Relaxed structures from a DFT study of a Si vacancy near the interface of SiO2 on 4H-SiC(11-20)

They can include metastable forms and reference structures, such as a clean host or a free molecule. Learned potentials proposed many of the starting structures, and made any amorphous part.

A periodic cell (C80H4O57Si105, net moment 2 μB), relaxed in r2SCAN:
246
Lattice="10.6618 0 0 0 10.0772 0 0.455 0.5969 26.1351" pbc="T T T"
C 8.133 2.099 0.517
Si 2.843 0.145 0.633
C 2.856 2.069 0.593
C 6.456 9.504 0.62
Si 8.156 0.196 0.708
Si 4.609 5.178 0.73
C 4.601 7.068 0.681
C 10.112 7.207 0.73
Si 6.389 7.609 0.672
Si 1.053 2.624 0.774
Si 6.358 2.707 0.767
C 0.974 4.522 0.785
C 6.371 4.579 0.811
Si 9.961 5.34 0.78
C 1.125 9.502 0.759
Si 1.235 7.658 0.904
Si 9.049 2.717 2.128
Si 5.477 0.133 2.169
Si 0.154 0.16 2.223
Si 3.727 2.662 2.193
C 7.334 7.082 2.215
Si 9.101 7.754 2.21
C 3.708 9.604 2.212
C 9.044 9.644 2.226
C 0.147 2.044 2.261
C 5.485 2.018 2.253
C 3.723 4.549 2.253
C 9.062 4.602 2.26
Si 1.951 5.155 2.299
Si 7.284 5.2 2.303
Si 3.802 7.706 2.291
C 2.051 7.027 2.399
Si 8.146 0.2 3.748
C 2.816 2.058 3.748
C 8.153 2.08 3.703
C 6.386 9.615 3.735
Si 2.822 0.163 3.757
Si 6.368 2.646 3.782
Si 1.031 2.673 3.797
C 6.368 4.531 3.794
C 1.046 4.554 3.822
Si 4.621 5.197 3.8
Si 9.937 5.194 3.799
C 4.742 7.097 3.842
C 9.955 7.094 3.761
Si 1.081 7.713 3.84
Si 6.574 7.738 3.815
C 1.046 9.601 3.77
Si 8.915 7.747 5.182
Si 0.13 0.16 5.307
C 0.132 2.048 5.321
C 5.477 2.018 5.329
Si 3.701 2.681 5.306
Si 9.016 2.663 5.284
C 9.039 4.545 5.316
C 3.715 4.59 5.336
Si 7.257 5.14 5.32
Si 1.933 5.203 5.348
C 3.692 9.613 5.303
C 9.003 9.631 5.291
Si 5.476 10.182 5.312
C 1.975 7.099 5.375
Si 3.784 7.739 5.353
Si 2.782 0.173 6.841
C 8.096 2.031 6.829
C 2.782 2.071 6.834
Si 9.882 5.218 6.842
C 9.81 7.114 6.781
Si 0.983 7.734 6.842
C 1 9.618 6.85
Si 8.086 10.194 6.842
Si 1.002 2.695 6.858
Si 6.338 2.676 6.854
C 1.006 4.587 6.867
C 6.349 4.564 6.855
Si 4.618 5.256 6.87
C 4.744 7.202 6.916
C 6.306 9.428 6.891
C 6.13 7.886 7.206
C 7.083 7.208 8.26
Si 8.931 7.754 8.325
C 5.436 2.066 8.391
C 10.758 2.083 8.398
Si 3.662 2.705 8.373
Si 8.975 2.699 8.374
C 3.678 4.604 8.384
C 8.975 4.606 8.374
Si 1.892 5.22 8.398
Si 7.191 5.264 8.357
C 1.874 7.115 8.383
Si 3.665 7.752 8.394
C 3.648 9.631 8.392
C 8.986 9.629 8.379
Si 5.425 10.243 8.394
Si 10.76 10.262 8.385
C 2.757 2.082 9.903
C 8.089 2.083 9.92
Si 0.98 2.709 9.946
Si 6.316 2.71 9.931
C 0.994 4.596 9.936
C 6.329 4.608 9.917
Si 4.55 5.227 9.933
Si 9.874 5.225 9.906
C 4.539 7.119 9.919
C 9.845 7.12 9.877
Si 0.975 7.746 9.914
Si 6.306 7.759 9.911
C 0.974 9.639 9.931
C 6.309 9.64 9.934
Si 2.753 10.264 9.924
Si 8.088 10.264 9.917
Si 3.634 2.701 11.438
C 9 4.597 11.448
C 7.237 7.123 11.428
Si 3.654 7.735 11.438
Si 9.006 7.753 11.442
C 5.412 2.092 11.48
C 10.741 2.098 11.51
Si 8.971 2.71 11.46
C 3.659 4.582 11.465
Si 1.89 5.228 11.476
Si 7.222 5.227 11.455
C 1.875 7.123 11.452
C 3.639 9.626 11.463
C 8.971 9.64 11.452
Si 5.405 10.276 11.464
Si 10.746 10.276 11.476
C 2.702 2.055 12.92
C 4.606 7.056 12.906
Si 6.343 7.758 12.949
C 8.051 2.067 12.995
Si 6.297 2.709 13.039
C 6.343 4.592 13.015
Si 4.56 5.179 13.009
Si 9.913 5.249 12.966
C 9.911 7.132 12.991
Si 1.031 7.762 13.011
C 0.961 9.639 13.014
C 6.269 9.65 12.993
Si 8.048 10.246 12.988
Si 2.728 10.253 12.999
Si 0.984 2.743 13.064
C 1.045 4.64 13.05
Si 3.533 2.613 14.446
Si 8.94 2.748 14.446
Si 3.821 7.699 14.408
C 9.001 4.629 14.477
Si 7.251 5.319 14.494
C 2.036 7.225 14.534
C 7.224 7.179 14.496
Si 8.982 7.721 14.521
C 3.685 9.541 14.49
C 8.953 9.576 14.469
Si 10.662 10.234 14.52
C 5.323 2.058 14.569
C 10.686 2.054 14.589
C 3.69 4.517 14.599
Si 1.956 5.345 14.603
Si 5.414 10.24 14.589
H 8.458 9.949 15.374
H 2.837 2.095 15.639
O 4.725 7.279 15.744
O 0.924 5.074 15.83
O 9.667 6.943 15.845
O 3.024 9.493 15.818
O 6.166 9.482 15.844
O 5.438 2.711 15.884
O 6.402 5.026 15.859
Si 9.978 5.332 15.915
O 0.524 9.479 15.874
O 8.419 2.357 15.971
O 0.307 2.451 15.996
Si 4.956 4.303 15.999
Si 6.264 7.834 15.977
Si 1.748 8.42 15.969
Si 9.654 2.824 16.948
O 9.563 4.445 17.221
O 4.34 4.627 17.445
O 6.923 7.497 17.428
O 1.645 7.609 17.353
O 9.672 2.082 18.348
Si 7.169 8.124 18.918
Si 4.556 4.274 19
Si 1.741 7.79 18.954
O 8.619 8.865 18.968
O 3.325 8.022 19.21
O 5.867 9.064 19.16
O 4.024 2.796 19.288
O 6.125 4.322 19.362
O 0.646 8.921 19.358
O 3.7 10.417 19.632
Si 9.318 2.11 19.921
O 3.749 5.301 19.924
O 1.411 6.475 19.851
Si 4.413 9.016 19.862
Si 9.845 9.203 19.999
O 7.206 7.08 20.147
O 7.765 2.443 20.161
Si 3.313 1.74 20.252
O 1.724 2.007 20.251
O 9.694 0.655 20.462
Si 6.882 3.693 20.651
O 10.172 3.197 20.752
Si 2.47 5.703 20.818
Si 0.999 2.978 21.321
O 7.758 4.86 21.325
O 1.739 4.408 21.429
O 9.741 8.391 21.383
O 4.604 8.639 21.422
Si 7.195 6.344 21.589
O 3.737 1.777 21.808
O 5.818 3.246 21.759
O 3.033 6.61 22.044
O 5.676 6.348 22.165
Si 4.432 7.36 22.398
Si 5.021 2.199 22.673
O 8.134 6.989 22.737
O 1.038 2.284 22.795
Si 9.016 8.339 22.819
O 5.926 0.915 22.987
O 8.018 9.565 23.134
Si 7.218 0.648 23.923
O 8.108 2.01 23.928
O 4.458 7.881 23.924
O 4.564 2.887 24.049
O 10.171 8.267 23.959
O 10.073 3.759 24.054
Si 0.891 3.118 24.171
O 2.256 4.007 24.349
O 7.627 4.548 24.432
Si 8.674 3.287 24.745
Si 3.671 3.656 25.133
Si 4.017 8.34 25.398
Si 10.357 8.963 25.4
O 6.512 10.449 25.384
O 4.349 5.086 25.544
Si 7.804 5.779 25.504
O 7.486 7.404 25.469
O 1.021 9.941 25.526
O 3.92 9.978 25.497
O 9.197 10.092 25.529
O 0.792 2.439 25.643
H 6.044 2.864 25.738
O 9.414 5.641 25.679
O 2.532 7.726 25.722
H 1.957 5.515 26.05

A periodic cell (C80H4O57Si105, net moment 2 μB), relaxed in r2SCAN:
246
Lattice="10.6618 0 0 0 10.0772 0 0.455 0.5969 26.1351" pbc="T T T"
C 8.086 2.126 0.535
Si 2.777 0.167 0.626
C 2.804 2.09 0.59
C 6.392 9.531 0.624
Si 8.094 0.223 0.734
Si 4.554 5.201 0.729
C 4.531 7.09 0.674
Si 6.324 7.637 0.705
Si 1 2.645 0.776
Si 6.313 2.739 0.776
C 0.916 4.543 0.79
C 6.322 4.612 0.831
Si 9.905 5.365 0.801
C 10.025 7.234 0.767
C 1.06 9.526 0.77
Si 1.151 7.683 0.907
Si 9.002 2.74 2.148
Si 0.098 0.182 2.241
Si 5.418 0.161 2.16
Si 3.677 2.68 2.191
C 3.666 4.564 2.248
C 3.641 9.628 2.202
C 5.441 2.049 2.26
C 0.1 2.067 2.271
C 9.012 4.632 2.283
Si 1.892 5.175 2.3
Si 7.236 5.239 2.326
C 7.252 7.121 2.285
Si 3.693 7.726 2.263
Si 9.026 7.785 2.269
C 8.989 9.671 2.255
C 1.953 7.046 2.394
C 2.772 2.069 3.745
C 8.113 2.097 3.731
C 6.332 9.625 3.712
Si 2.771 0.176 3.758
Si 8.091 0.204 3.784
Si 0.99 2.69 3.804
Si 6.334 2.702 3.779
C 1 4.576 3.832
C 6.337 4.588 3.821
Si 4.565 5.211 3.785
Si 9.89 5.225 3.824
C 4.598 7.108 3.775
C 9.87 7.131 3.836
Si 6.348 7.746 3.842
C 0.983 9.618 3.792
Si 1.018 7.73 3.861
Si 5.444 0.219 5.24
Si 10.742 0.174 5.347
C 0.106 2.064 5.337
C 5.443 2.098 5.303
Si 3.668 2.701 5.289
Si 8.996 2.697 5.301
C 3.68 4.588 5.321
C 9.004 4.586 5.342
Si 1.913 5.216 5.347
Si 3.765 7.735 5.33
C 3.684 9.62 5.286
Si 7.223 5.205 5.357
C 1.961 7.11 5.372
Si 8.955 7.745 5.386
C 8.908 9.633 5.369
C 7.138 7.125 5.504
Si 2.819 0.174 6.828
C 2.794 2.068 6.831
C 8.106 2.082 6.847
Si 6.34 2.697 6.847
Si 4.602 5.201 6.85
C 4.809 7.117 6.836
Si 7.983 0.204 6.946
Si 1.013 2.69 6.866
C 1.024 4.579 6.874
C 6.35 4.552 6.864
Si 9.912 5.214 6.864
C 9.929 7.11 6.857
C 6.366 7.385 6.851
Si 1.047 7.736 6.873
C 1.026 9.622 6.856
C 7.152 7.114 8.195
Si 5.624 0.202 8.328
Si 3.789 7.732 8.344
Si 8.989 7.732 8.343
C 3.794 9.619 8.319
C 5.474 2.079 8.386
C 10.787 2.066 8.406
Si 3.692 2.686 8.367
Si 9.011 2.693 8.389
C 3.704 4.576 8.383
C 9.022 4.581 8.391
Si 1.935 5.213 8.396
Si 7.241 5.197 8.374
C 1.982 7.113 8.374
C 9.012 9.615 8.392
Si 10.794 10.249 8.386
Si 6.368 7.727 9.845
C 2.805 2.056 9.893
C 8.132 2.061 9.928
Si 1.027 2.689 9.944
Si 6.361 2.689 9.933
C 1.043 4.581 9.934
C 6.372 4.576 9.926
Si 4.597 5.203 9.92
Si 9.926 5.21 9.913
C 4.607 7.096 9.894
C 9.918 7.106 9.883
Si 1.056 7.732 9.902
C 1.054 9.623 9.91
C 6.378 9.611 9.919
Si 2.85 10.242 9.885
Si 8.148 10.241 9.934
Si 3.685 2.678 11.428
C 9.052 4.578 11.449
Si 7.275 5.207 11.449
C 1.938 7.105 11.444
C 7.299 7.104 11.386
Si 3.718 7.713 11.415
Si 9.071 7.735 11.438
C 3.702 9.602 11.44
Si 5.464 10.248 11.445
C 5.461 2.063 11.473
C 10.794 2.08 11.508
Si 9.022 2.69 11.461
C 3.71 4.561 11.454
Si 1.943 5.21 11.47
C 9.042 9.621 11.457
Si 10.818 10.258 11.466
C 2.755 2.034 12.91
C 4.666 7.035 12.885
Si 6.402 7.738 12.92
C 8.104 2.047 12.992
Si 6.35 2.687 13.031
C 1.098 4.622 13.045
C 6.396 4.572 13.007
Si 4.614 5.158 12.997
Si 9.967 5.23 12.964
C 9.97 7.112 12.988
Si 1.09 7.743 13.002
C 1.023 9.619 13.006
C 6.33 9.628 12.977
Si 2.788 10.232 12.979
Si 8.109 10.226 12.986
Si 1.038 2.725 13.061
Si 3.586 2.593 14.436
Si 8.991 2.731 14.44
Si 3.877 7.678 14.387
C 9.054 4.611 14.472
Si 7.304 5.3 14.486
C 2.093 7.206 14.524
C 7.279 7.159 14.476
Si 9.038 7.701 14.515
C 3.744 9.519 14.47
C 9.01 9.556 14.467
Si 10.719 10.218 14.51
C 5.375 2.039 14.561
C 10.736 2.037 14.588
C 3.743 4.498 14.586
Si 2.009 5.326 14.596
Si 5.472 10.218 14.573
H 8.521 9.93 15.374
H 2.886 2.08 15.629
O 4.778 7.258 15.724
O 0.976 5.055 15.824
O 9.716 6.924 15.843
O 3.082 9.477 15.798
O 6.221 9.461 15.829
O 5.489 2.693 15.875
O 6.453 5.01 15.851
Si 10.03 5.314 15.911
O 0.583 9.467 15.863
O 8.459 2.342 15.96
O 0.347 2.428 16
Si 5.006 4.286 15.988
Si 6.314 7.813 15.96
Si 1.805 8.406 15.957
Si 9.688 2.806 16.945
O 9.611 4.428 17.216
O 1.673 7.608 17.345
O 4.377 4.617 17.427
O 6.954 7.476 17.42
O 9.669 2.069 18.347
Si 1.73 7.79 18.947
Si 7.168 8.104 18.916
Si 4.558 4.286 18.99
O 8.609 8.857 18.981
O 5.86 9.036 19.143
O 3.302 8.05 19.228
O 3.967 2.835 19.294
O 6.124 4.304 19.366
O 0.626 8.909 19.355
O 3.749 10.447 19.621
O 1.403 6.463 19.827
Si 9.314 2.11 19.921
O 3.769 5.348 19.893
Si 4.414 9.024 19.862
Si 9.833 9.201 20.01
O 7.194 7.064 20.149
O 7.764 2.443 20.178
Si 3.298 1.746 20.25
O 1.702 1.963 20.259
O 9.687 0.656 20.468
O 10.172 3.207 20.735
Si 6.873 3.689 20.664
Si 2.475 5.703 20.789
Si 0.995 2.971 21.309
O 1.771 4.385 21.384
O 7.735 4.86 21.35
O 9.726 8.399 21.402
O 4.599 8.649 21.423
Si 7.169 6.346 21.6
O 3.707 1.788 21.811
O 5.797 3.246 21.762
O 3.011 6.615 22.022
O 5.65 6.358 22.176
Si 4.402 7.37 22.394
Si 4.988 2.211 22.679
O 8.097 7.008 22.747
O 1.005 2.307 22.797
Si 8.981 8.357 22.829
O 5.888 0.924 22.995
O 7.99 9.59 23.134
Si 7.18 0.664 23.931
O 8.056 2.034 23.945
O 4.391 7.892 23.921
O 4.521 2.907 24.048
O 10.114 8.28 23.99
O 10.024 3.777 24.054
Si 0.844 3.141 24.171
O 2.209 4.032 24.349
O 7.579 4.575 24.452
Si 8.628 3.312 24.758
Si 3.623 3.676 25.131
Si 3.945 8.358 25.392
Si 10.278 8.984 25.429
O 6.46 10.456 25.384
O 4.305 5.103 25.541
Si 7.758 5.806 25.526
O 7.449 7.434 25.513
O 0.945 9.958 25.543
O 3.849 9.998 25.489
O 9.128 10.122 25.549
O 0.743 2.461 25.643
H 6.002 2.898 25.744
O 9.368 5.657 25.695
O 2.457 7.751 25.727
H 1.897 5.537 26.055

A periodic cell (C80H4O57Si105, charge -1, net moment 3 μB), relaxed in r2SCAN:
246
Lattice="10.6618 0 0 0 10.0772 0 0.455 0.5969 26.1351" pbc="T T T"
C 8.114 2.088 0.52
Si 2.817 0.136 0.633
C 2.836 2.061 0.59
C 6.431 9.495 0.624
Si 8.131 0.184 0.721
Si 4.589 5.17 0.728
C 4.571 7.059 0.67
C 10.072 7.2 0.738
Si 6.364 7.598 0.671
Si 1.033 2.616 0.781
Si 6.338 2.698 0.773
C 0.949 4.512 0.782
C 6.35 4.568 0.807
Si 9.934 5.331 0.788
C 1.098 9.494 0.761
Si 1.194 7.649 0.902
Si 9.032 2.707 2.141
Si 0.134 0.148 2.234
Si 5.459 0.121 2.179
Si 3.714 2.655 2.194
C 3.701 4.538 2.245
C 7.3 7.07 2.2
Si 9.063 7.74 2.242
C 3.683 9.599 2.204
C 9.024 9.632 2.233
C 0.133 2.034 2.267
C 5.469 2.011 2.255
C 9.045 4.591 2.264
Si 1.93 5.149 2.296
Si 7.263 5.193 2.305
Si 3.75 7.697 2.276
C 2.004 7.017 2.385
C 2.808 2.051 3.748
C 8.142 2.062 3.713
C 6.362 9.592 3.731
Si 2.808 0.155 3.756
Si 8.126 0.168 3.767
Si 1.024 2.667 3.803
Si 6.364 2.656 3.785
C 1.04 4.546 3.822
C 6.362 4.537 3.798
Si 4.608 5.195 3.787
Si 9.929 5.189 3.805
C 4.649 7.09 3.793
C 9.939 7.084 3.78
Si 1.054 7.701 3.846
Si 6.486 7.672 3.825
C 1.034 9.592 3.774
Si 0.118 0.148 5.312
C 0.131 2.043 5.327
C 5.478 2.016 5.329
Si 3.705 2.679 5.303
Si 9.011 2.675 5.284
C 3.716 4.586 5.333
C 9.034 4.553 5.317
Si 1.935 5.199 5.345
Si 7.269 5.297 5.297
Si 3.772 7.732 5.333
Si 8.922 7.676 5.282
C 3.689 9.61 5.301
C 9.005 9.607 5.304
Si 5.478 10.175 5.304
C 1.973 7.094 5.378
Si 2.79 0.173 6.837
C 8.101 2.032 6.831
C 2.791 2.068 6.835
Si 6.352 2.701 6.837
C 6.366 4.589 6.834
Si 9.902 5.222 6.84
C 9.913 7.109 6.845
Si 8.093 10.189 6.834
Si 1.011 2.692 6.854
C 1.021 4.579 6.871
Si 4.635 5.26 6.856
C 4.751 7.205 6.905
Si 1.02 7.73 6.865
C 6.312 9.428 6.889
C 1.015 9.619 6.855
C 6.138 7.889 7.205
Si 7.205 5.271 8.337
C 7.104 7.213 8.255
Si 8.963 7.751 8.323
C 5.452 2.075 8.384
C 10.768 2.083 8.4
Si 3.677 2.708 8.364
Si 8.984 2.702 8.366
C 3.694 4.605 8.38
C 8.988 4.607 8.374
Si 1.912 5.223 8.393
C 1.919 7.116 8.402
Si 3.692 7.754 8.391
C 3.664 9.635 8.392
C 8.999 9.63 8.381
Si 5.441 10.25 8.383
Si 10.772 10.261 8.38
C 2.771 2.084 9.9
C 8.103 2.084 9.921
Si 0.994 2.711 9.939
Si 6.331 2.715 9.92
C 1.009 4.598 9.936
C 6.347 4.612 9.912
Si 4.569 5.229 9.922
Si 9.888 5.228 9.899
C 4.568 7.122 9.919
C 9.866 7.122 9.89
Si 0.998 7.745 9.911
Si 6.33 7.763 9.902
C 0.99 9.64 9.932
C 6.324 9.645 9.931
Si 2.768 10.266 9.916
Si 8.104 10.265 9.91
Si 3.648 2.704 11.43
C 9.015 4.599 11.448
Si 7.238 5.23 11.445
C 7.258 7.126 11.429
Si 3.674 7.736 11.43
Si 9.025 7.755 11.441
C 5.426 2.095 11.477
C 10.755 2.1 11.51
Si 8.984 2.712 11.453
C 3.675 4.585 11.461
Si 1.905 5.231 11.469
C 1.895 7.125 11.456
C 3.655 9.628 11.461
C 8.986 9.642 11.453
Si 5.421 10.279 11.456
Si 10.761 10.277 11.47
C 2.716 2.057 12.916
C 4.624 7.058 12.904
Si 6.36 7.76 12.942
C 8.064 2.068 12.993
Si 6.311 2.711 13.031
C 1.06 4.642 13.049
C 6.358 4.594 13.012
Si 4.576 5.181 13
Si 9.928 5.251 12.96
C 9.929 7.134 12.995
Si 1.048 7.764 13.006
C 0.977 9.64 13.014
C 6.284 9.652 12.991
Si 8.064 10.248 12.983
Si 2.743 10.254 12.992
Si 0.998 2.745 13.058
Si 3.547 2.614 14.438
Si 8.953 2.75 14.44
Si 3.836 7.701 14.402
C 9.015 4.631 14.475
Si 7.264 5.321 14.488
C 2.052 7.227 14.533
C 7.239 7.182 14.495
Si 8.998 7.722 14.518
C 3.7 9.543 14.486
C 8.967 9.578 14.468
Si 10.677 10.236 14.514
C 5.337 2.06 14.564
C 10.698 2.056 14.587
C 3.704 4.519 14.594
Si 1.969 5.346 14.596
Si 5.429 10.241 14.581
H 8.473 9.951 15.372
H 2.854 2.101 15.636
O 4.738 7.283 15.742
O 0.938 5.076 15.827
O 9.678 6.945 15.849
O 3.038 9.496 15.816
O 6.179 9.485 15.842
O 5.454 2.713 15.881
O 6.415 5.029 15.857
Si 9.992 5.334 15.909
O 0.538 9.483 15.872
O 8.429 2.361 15.967
O 0.318 2.451 15.998
Si 4.969 4.304 15.989
Si 6.277 7.837 15.969
Si 1.762 8.423 15.961
Si 9.663 2.826 16.943
O 9.578 4.447 17.219
O 1.649 7.614 17.348
O 4.348 4.625 17.436
O 6.929 7.498 17.425
O 9.668 2.086 18.345
Si 1.737 7.786 18.948
Si 7.166 8.119 18.917
Si 4.553 4.27 18.99
O 8.614 8.862 18.974
O 3.319 8.024 19.211
O 5.864 9.059 19.159
O 3.995 2.802 19.281
O 6.12 4.3 19.355
O 0.639 8.911 19.36
O 3.706 10.42 19.62
O 1.41 6.463 19.834
Si 9.316 2.111 19.919
O 3.756 5.309 19.911
Si 4.41 9.015 19.861
Si 9.841 9.199 20.006
O 7.197 7.068 20.138
Si 3.303 1.736 20.249
O 7.764 2.436 20.166
O 1.712 1.986 20.254
O 9.697 0.656 20.457
O 10.171 3.199 20.745
Si 6.873 3.682 20.654
Si 2.471 5.697 20.804
Si 0.995 2.969 21.322
O 7.743 4.855 21.321
O 1.75 4.394 21.407
O 9.734 8.393 21.39
O 4.595 8.64 21.42
Si 7.181 6.34 21.586
O 3.73 1.768 21.802
O 5.803 3.238 21.754
O 3.022 6.609 22.028
O 5.662 6.35 22.156
Si 4.417 7.361 22.398
Si 5.01 2.192 22.679
O 8.124 6.986 22.724
O 1.027 2.283 22.794
Si 9 8.339 22.827
O 5.917 0.911 22.986
O 7.998 9.563 23.125
Si 7.206 0.645 23.933
O 8.093 2.007 23.924
O 4.426 7.879 23.919
O 4.542 2.885 24.043
O 10.055 3.748 24.049
O 10.148 8.264 23.966
Si 0.873 3.113 24.178
O 2.24 4 24.34
O 7.612 4.54 24.426
Si 8.657 3.28 24.757
Si 3.65 3.649 25.139
O 7.45 7.391 25.448
Si 3.985 8.331 25.401
Si 10.32 8.955 25.417
O 6.489 10.447 25.384
O 4.33 5.079 25.535
Si 7.779 5.771 25.506
O 0.981 9.937 25.53
O 3.889 9.971 25.489
O 9.16 10.087 25.526
O 0.775 2.432 25.644
H 6.03 2.854 25.739
O 9.391 5.63 25.68
O 2.494 7.724 25.712
H 1.934 5.507 26.049

A periodic cell (C80H4O57Si105, charge -1, net moment 3 μB), relaxed in r2SCAN:
246
Lattice="10.6618 0 0 0 10.0772 0 0.455 0.5969 26.1351" pbc="T T T"
C 8.1 2.118 0.534
Si 2.806 0.155 0.634
C 2.823 2.08 0.592
C 6.421 9.521 0.64
Si 8.12 0.214 0.729
Si 4.567 5.193 0.74
C 4.55 7.081 0.67
Si 6.341 7.626 0.713
Si 1.018 2.635 0.782
Si 6.326 2.73 0.793
C 0.929 4.532 0.788
C 6.334 4.602 0.841
Si 9.918 5.354 0.804
C 10.044 7.224 0.753
C 1.086 9.513 0.764
Si 1.175 7.669 0.903
Si 0.13 0.169 2.238
Si 5.447 0.154 2.185
Si 3.692 2.672 2.203
Si 9.019 2.734 2.151
C 3.678 9.617 2.201
C 9.016 9.661 2.238
C 5.46 2.046 2.277
C 0.115 2.053 2.267
C 3.681 4.554 2.252
C 9.019 4.623 2.28
Si 1.908 5.163 2.304
Si 7.241 5.228 2.345
C 7.266 7.112 2.288
Si 3.722 7.714 2.283
Si 9.043 7.774 2.259
C 1.981 7.033 2.382
C 2.788 2.05 3.741
C 8.13 2.094 3.727
C 6.361 9.621 3.735
Si 2.812 0.154 3.765
Si 8.13 0.201 3.771
Si 1.011 2.68 3.801
Si 6.348 2.686 3.815
C 1.001 4.558 3.821
C 6.345 4.591 3.85
Si 4.566 5.21 3.809
Si 9.899 5.219 3.821
C 4.61 7.1 3.795
C 9.909 7.119 3.798
Si 1.048 7.715 3.847
Si 6.359 7.748 3.849
C 1.034 9.606 3.772
Si 0.144 0.173 5.314
C 5.467 2.024 5.338
C 0.12 2.064 5.328
Si 3.682 2.67 5.305
Si 9.007 2.708 5.3
C 3.666 4.55 5.317
C 8.994 4.603 5.341
Si 1.906 5.191 5.343
Si 9.031 7.754 5.34
C 3.698 9.601 5.298
C 9.029 9.638 5.301
Si 5.477 10.183 5.313
Si 7.21 5.264 5.394
C 1.916 7.078 5.359
Si 3.73 7.671 5.43
C 7.214 7.208 5.494
Si 8.141 0.17 6.84
C 2.785 2.048 6.834
C 8.111 2.072 6.837
C 6.774 7.888 6.843
C 6.417 9.428 6.833
Si 2.814 10.229 6.835
Si 1.016 2.685 6.863
Si 6.329 2.704 6.856
C 1.011 4.565 6.872
C 6.309 4.594 6.868
Si 9.909 5.22 6.862
Si 4.526 5.308 6.856
C 9.925 7.114 6.853
Si 1.04 7.719 6.87
C 1.029 9.612 6.85
C 7.21 7.209 8.199
Si 7.215 5.264 8.339
Si 3.707 7.668 8.256
Si 5.472 10.185 8.35
C 5.461 2.028 8.373
C 10.779 2.071 8.404
Si 3.677 2.671 8.365
Si 9.002 2.704 8.378
C 3.667 4.547 8.395
C 8.997 4.601 8.383
Si 1.906 5.194 8.403
C 1.903 7.083 8.398
Si 9.03 7.75 8.364
C 3.694 9.598 8.37
C 9.029 9.632 8.378
Si 10.8 10.254 8.385
Si 6.344 7.743 9.829
C 2.78 2.046 9.903
C 8.116 2.071 9.918
Si 1.011 2.687 9.944
Si 6.34 2.69 9.908
C 1.011 4.572 9.943
C 6.354 4.594 9.901
Si 4.571 5.21 9.901
Si 9.903 5.214 9.91
C 4.586 7.097 9.871
C 9.911 7.107 9.908
Si 1.035 7.725 9.913
C 1.017 9.618 9.925
C 6.349 9.621 9.91
Si 2.802 10.227 9.899
Si 8.124 10.252 9.906
Si 3.662 2.68 11.42
C 9.024 4.581 11.447
Si 7.247 5.211 11.432
C 1.926 7.103 11.45
C 7.272 7.108 11.38
Si 3.705 7.713 11.391
Si 9.042 7.738 11.435
C 3.68 9.601 11.448
C 9.006 9.624 11.446
Si 5.44 10.255 11.435
C 5.442 2.074 11.464
C 10.767 2.078 11.51
Si 8.999 2.694 11.452
C 3.69 4.562 11.452
Si 1.924 5.21 11.464
Si 10.784 10.256 11.463
C 2.733 2.034 12.91
C 4.644 7.036 12.883
Si 6.377 7.739 12.909
C 8.079 2.049 12.988
Si 6.326 2.692 13.019
C 1.075 4.622 13.044
C 6.373 4.574 13.001
Si 4.591 5.161 12.987
Si 9.943 5.232 12.956
C 9.948 7.114 12.988
Si 1.071 7.743 12.995
C 0.998 9.619 13.005
C 6.304 9.632 12.972
Si 2.765 10.231 12.976
Si 8.082 10.229 12.974
Si 1.015 2.724 13.054
Si 3.564 2.594 14.43
Si 8.968 2.731 14.433
Si 3.857 7.679 14.38
C 9.031 4.611 14.47
Si 7.281 5.302 14.474
C 2.072 7.207 14.524
C 7.258 7.162 14.47
Si 9.017 7.704 14.507
C 3.72 9.521 14.471
C 8.986 9.559 14.458
Si 10.696 10.216 14.504
C 5.353 2.041 14.553
C 10.714 2.037 14.582
C 3.721 4.499 14.585
Si 1.986 5.327 14.589
Si 5.448 10.221 14.563
H 8.494 9.934 15.363
H 2.874 2.084 15.631
O 4.756 7.263 15.725
O 6.432 5.016 15.846
O 0.954 5.061 15.823
O 9.69 6.927 15.843
O 3.059 9.479 15.801
O 6.2 9.465 15.824
O 5.476 2.697 15.869
Si 10.007 5.317 15.902
Si 6.294 7.817 15.949
Si 1.783 8.408 15.949
O 0.558 9.467 15.862
O 8.443 2.343 15.961
O 0.331 2.43 15.995
Si 4.987 4.287 15.977
Si 9.675 2.81 16.936
O 9.594 4.431 17.213
O 1.656 7.611 17.343
O 4.367 4.613 17.425
O 6.94 7.485 17.413
O 9.67 2.074 18.342
Si 1.725 7.793 18.941
Si 7.161 8.109 18.905
Si 4.556 4.285 18.985
O 8.604 8.864 18.976
O 5.856 9.044 19.141
O 3.299 8.048 19.219
O 3.981 2.829 19.3
O 6.12 4.312 19.365
O 0.622 8.913 19.354
O 3.735 10.443 19.624
O 1.4 6.469 19.829
Si 9.316 2.115 19.913
O 3.76 5.342 19.889
Si 4.409 9.023 19.857
Si 9.828 9.204 20.006
O 7.192 7.069 20.139
O 7.766 2.45 20.166
Si 3.304 1.746 20.257
O 1.708 1.972 20.262
O 9.685 0.66 20.462
O 10.175 3.207 20.734
Si 6.874 3.692 20.66
Si 2.472 5.707 20.789
Si 0.996 2.974 21.315
O 7.738 4.865 21.339
O 1.766 4.392 21.387
O 9.721 8.404 21.396
O 4.598 8.647 21.416
Si 7.17 6.351 21.591
O 3.72 1.783 21.814
O 5.806 3.239 21.759
O 3.014 6.617 22.02
O 5.65 6.355 22.161
Si 4.406 7.37 22.394
Si 5 2.208 22.687
O 8.098 7.012 22.736
O 1.013 2.306 22.796
Si 8.984 8.359 22.831
O 5.899 0.922 23.006
O 7.992 9.59 23.136
Si 7.193 0.664 23.947
O 8.067 2.036 23.943
O 4.405 7.893 23.915
O 4.535 2.912 24.047
O 10.127 8.28 23.978
O 10.036 3.77 24.053
Si 0.857 3.137 24.178
O 2.225 4.023 24.345
O 7.59 4.573 24.455
Si 8.64 3.31 24.768
Si 3.637 3.671 25.142
Si 3.967 8.349 25.398
Si 10.298 8.978 25.424
O 6.478 10.46 25.4
O 4.32 5.099 25.543
Si 7.77 5.796 25.541
O 7.469 7.425 25.515
O 0.965 9.954 25.536
O 3.871 9.989 25.486
O 9.146 10.118 25.533
O 0.759 2.453 25.643
O 9.382 5.642 25.695
O 2.474 7.743 25.713
H 6.013 2.892 25.76
H 1.908 5.529 26.053
